Relaxed structures: F-43m CdSe(110) on F-43m SiGe(110)

3 cells of CdSe(110) on 4 of SiGe(110), with [1-1-2] along [1-10]; the film is strained by +4.5% and +4.5% in the plane and −3.9% along its normal. The learned potential PET-MAD placed the film on the substrate, for up to three pairs of terminations. DFT then relaxed up to 6 Å on each side of the interface, with the rest of the substrate held and the rest of the film rigid, and the same atoms of each slab alone.

The interface (33 Cd, 48 Ge, 8 H, 33 Se and 48 Si atoms), relaxed in r2SCAN+rVV10:
170
Lattice="7.8213 0 0 0 11.061 0 0 0 60.48" pbc="T T F"
H 0.014 0.519 7.426
H 3.924 0.519 7.426
H 1.962 3.64 7.396
H 5.872 3.64 7.396
H 0.014 6.05 7.426
H 3.924 6.05 7.426
H 1.962 9.171 7.396
H 5.872 9.171 7.396
Si 0.007 1.399 8.633
Si 3.918 1.399 8.633
Ge 1.963 2.748 8.648
Ge 5.874 2.748 8.648
Si 0.007 6.929 8.633
Si 3.918 6.929 8.633
Ge 1.963 8.278 8.648
Ge 5.874 8.278 8.648
Ge 0.007 0.002 10.568
Ge 3.918 0.002 10.568
Si 1.961 4.153 10.567
Si 5.872 4.153 10.567
Ge 0.007 5.533 10.568
Ge 3.918 5.533 10.568
Si 1.961 9.684 10.567
Si 5.872 9.684 10.567
Si 0.003 1.384 12.521
Si 3.913 1.384 12.521
Ge 1.959 2.766 12.523
Ge 5.87 2.766 12.523
Si 0.003 6.914 12.521
Si 3.913 6.914 12.521
Ge 1.959 8.297 12.523
Ge 5.87 8.297 12.523
Ge 0 0 14.477
Ge 3.911 0 14.477
Si 1.955 4.148 14.477
Si 5.866 4.148 14.477
Ge 0 5.53 14.477
Ge 3.911 5.53 14.477
Si 1.955 9.678 14.477
Si 5.866 9.678 14.477
Si 0 1.383 16.432
Si 3.911 1.383 16.432
Ge 1.955 2.765 16.432
Ge 5.866 2.765 16.432
Si 0 6.913 16.432
Si 3.911 6.913 16.432
Ge 1.955 8.296 16.432
Ge 5.866 8.296 16.432
Ge 0 0 18.387
Ge 3.911 0 18.387
Si 1.955 4.148 18.387
Si 5.866 4.148 18.387
Ge 0 5.53 18.387
Ge 3.911 5.53 18.387
Si 1.955 9.678 18.387
Si 5.866 9.678 18.387
Si 0 1.383 20.343
Si 3.911 1.383 20.343
Ge 1.955 2.765 20.343
Ge 5.866 2.765 20.343
Si 0 6.913 20.343
Si 3.911 6.913 20.343
Ge 1.955 8.296 20.343
Ge 5.866 8.296 20.343
Ge 0 0 22.298
Ge 3.911 0 22.298
Si 1.955 4.148 22.298
Si 5.866 4.148 22.298
Ge 0 5.53 22.298
Ge 3.911 5.53 22.298
Si 1.955 9.678 22.298
Si 5.866 9.678 22.298
Si 0 1.383 24.253
Si 3.911 1.383 24.253
Ge 1.955 2.765 24.253
Ge 5.866 2.765 24.253
Si 0 6.913 24.253
Si 3.911 6.913 24.253
Ge 1.955 8.296 24.253
Ge 5.866 8.296 24.253
Ge 3.891 0.015 26.216
Ge 7.805 0.046 26.226
Si 1.964 4.098 26.226
Ge 0.021 5.493 26.193
Ge 3.92 5.476 26.186
Si 1.922 9.708 26.202
Si 5.862 9.719 26.177
Si 5.89 4.098 26.277
Si 3.909 7.079 27.992
Si 7.793 6.856 28.129
Ge 1.898 8.323 28.147
Ge 5.938 8.323 28.081
Ge 1.987 2.723 28.199
Si 0.032 1.339 28.269
Si 3.931 1.28 28.253
Ge 5.848 2.707 28.295
Ge 3.708 5.512 29.68
Si 1.753 4.268 30.043
Ge 0.11 10.82 30.11
Si 5.697 4.306 30.155
Ge 7.652 5.679 30.21
Si 5.974 9.432 30.182
Si 2.174 9.57 30.206
Ge 4.096 10.965 30.221
Cd 7.098 7.713 31.807
Se 2.227 7.955 31.872
Se 7.753 1.134 32.095
Cd 5.033 1.059 32.311
Cd 2.148 3.441 32.324
Se 5.044 3.74 32.36
Cd 3.779 8.395 34.051
Cd 6.581 4.676 34.349
Se 6.271 7.321 34.301
Cd 1.244 0.714 34.359
Se 3.798 11.054 34.413
Se 1.131 3.5 34.667
Se 2.51 7.386 36.257
Cd 7.771 8.23 36.328
Cd 5.208 0.964 36.436
Se 5.111 3.647 36.36
Se 7.665 10.925 36.411
Cd 2.658 4.723 36.461
Cd 1.257 0.92 38.436
Se 1.182 3.633 38.435
Cd 6.471 4.607 38.436
Se 6.396 7.32 38.435
Cd 3.864 8.294 38.436
Se 3.789 11.007 38.435
Cd 5.168 0.92 40.512
Se 5.093 3.633 40.511
Cd 2.561 4.607 40.512
Se 2.485 7.32 40.511
Cd 7.775 8.294 40.512
Se 7.7 11.007 40.511
Cd 1.257 0.92 42.588
Se 1.182 3.633 42.587
Cd 6.471 4.607 42.588
Se 6.396 7.32 42.587
Cd 3.864 8.294 42.588
Se 3.789 11.007 42.587
Cd 5.168 0.92 44.664
Se 5.093 3.633 44.663
Cd 2.561 4.607 44.664
Se 2.485 7.32 44.663
Cd 7.775 8.294 44.664
Se 7.7 11.007 44.663
Cd 1.257 0.92 46.74
Se 1.182 3.633 46.739
Cd 6.471 4.607 46.74
Se 6.396 7.32 46.739
Cd 3.864 8.294 46.74
Se 3.789 11.007 46.739
Cd 5.197 0.94 48.763
Se 5.123 3.655 48.84
Cd 2.59 4.627 48.763
Se 2.515 7.342 48.84
Cd 7.804 8.314 48.763
Se 7.73 11.029 48.84
Se 1.211 3.659 50.873
Se 6.425 7.346 50.873
Se 3.818 11.033 50.873
Cd 1.295 0.95 50.977
Cd 6.509 4.637 50.977
Cd 3.902 8.324 50.977
Cd 5.564 1.208 52.4
Cd 2.957 4.895 52.4
Cd 0.35 8.582 52.4
Se 7.808 0.029 53.069
Se 5.201 3.716 53.069
Se 2.594 7.403 53.069

The strained slab of F-43m CdSe(110) alone (33 Cd and 33 Se atoms), relaxed in r2SCAN+rVV10:
66
Lattice="7.8213 0 0 0 11.061 0 0 0 34.56" pbc="T T F"
Se 5.204 3.685 6.8
Se 2.596 7.371 6.802
Se 7.813 11.057 6.801
Cd 5.57 1.175 7.462
Cd 2.961 4.862 7.462
Cd 0.354 8.548 7.463
Cd 1.291 0.929 8.889
Cd 6.504 4.614 8.892
Cd 3.898 8.302 8.89
Se 1.207 3.635 8.989
Se 6.421 7.32 8.989
Se 3.815 11.009 8.99
Se 5.114 3.644 11.025
Se 2.508 7.332 11.027
Se 7.722 11.018 11.026
Cd 5.185 0.926 11.1
Cd 2.578 4.614 11.099
Cd 7.792 8.3 11.099
Cd 1.243 0.914 13.127
Se 1.168 3.627 13.126
Cd 6.457 4.601 13.127
Se 6.382 7.314 13.126
Cd 3.85 8.288 13.127
Se 3.775 11.001 13.126
Cd 5.154 0.914 15.203
Se 5.078 3.627 15.202
Cd 2.546 4.601 15.203
Se 2.471 7.314 15.202
Cd 7.761 8.288 15.203
Se 7.686 11.001 15.202
Cd 1.243 0.914 17.279
Se 1.168 3.627 17.278
Cd 6.457 4.601 17.279
Se 6.382 7.314 17.278
Cd 3.85 8.288 17.279
Se 3.775 11.001 17.278
Cd 5.154 0.914 19.355
Se 5.078 3.627 19.354
Cd 2.546 4.601 19.355
Se 2.471 7.314 19.354
Cd 7.761 8.288 19.355
Se 7.686 11.001 19.354
Cd 1.243 0.914 21.431
Se 1.168 3.627 21.43
Cd 6.457 4.601 21.431
Se 6.382 7.314 21.43
Cd 3.85 8.288 21.431
Se 3.775 11.001 21.43
Cd 5.183 0.934 23.455
Se 5.109 3.649 23.531
Cd 2.576 4.622 23.455
Se 2.501 7.336 23.531
Cd 7.79 8.309 23.455
Se 7.716 11.023 23.531
Se 1.197 3.653 25.565
Se 6.411 7.34 25.565
Se 3.804 11.027 25.565
Cd 1.281 0.944 25.668
Cd 6.495 4.631 25.668
Cd 3.888 8.318 25.668
Cd 5.55 1.202 27.091
Cd 2.943 4.889 27.091
Cd 0.336 8.576 27.091
Se 7.794 0.023 27.76
Se 5.187 3.71 27.76
Se 2.58 7.397 27.76
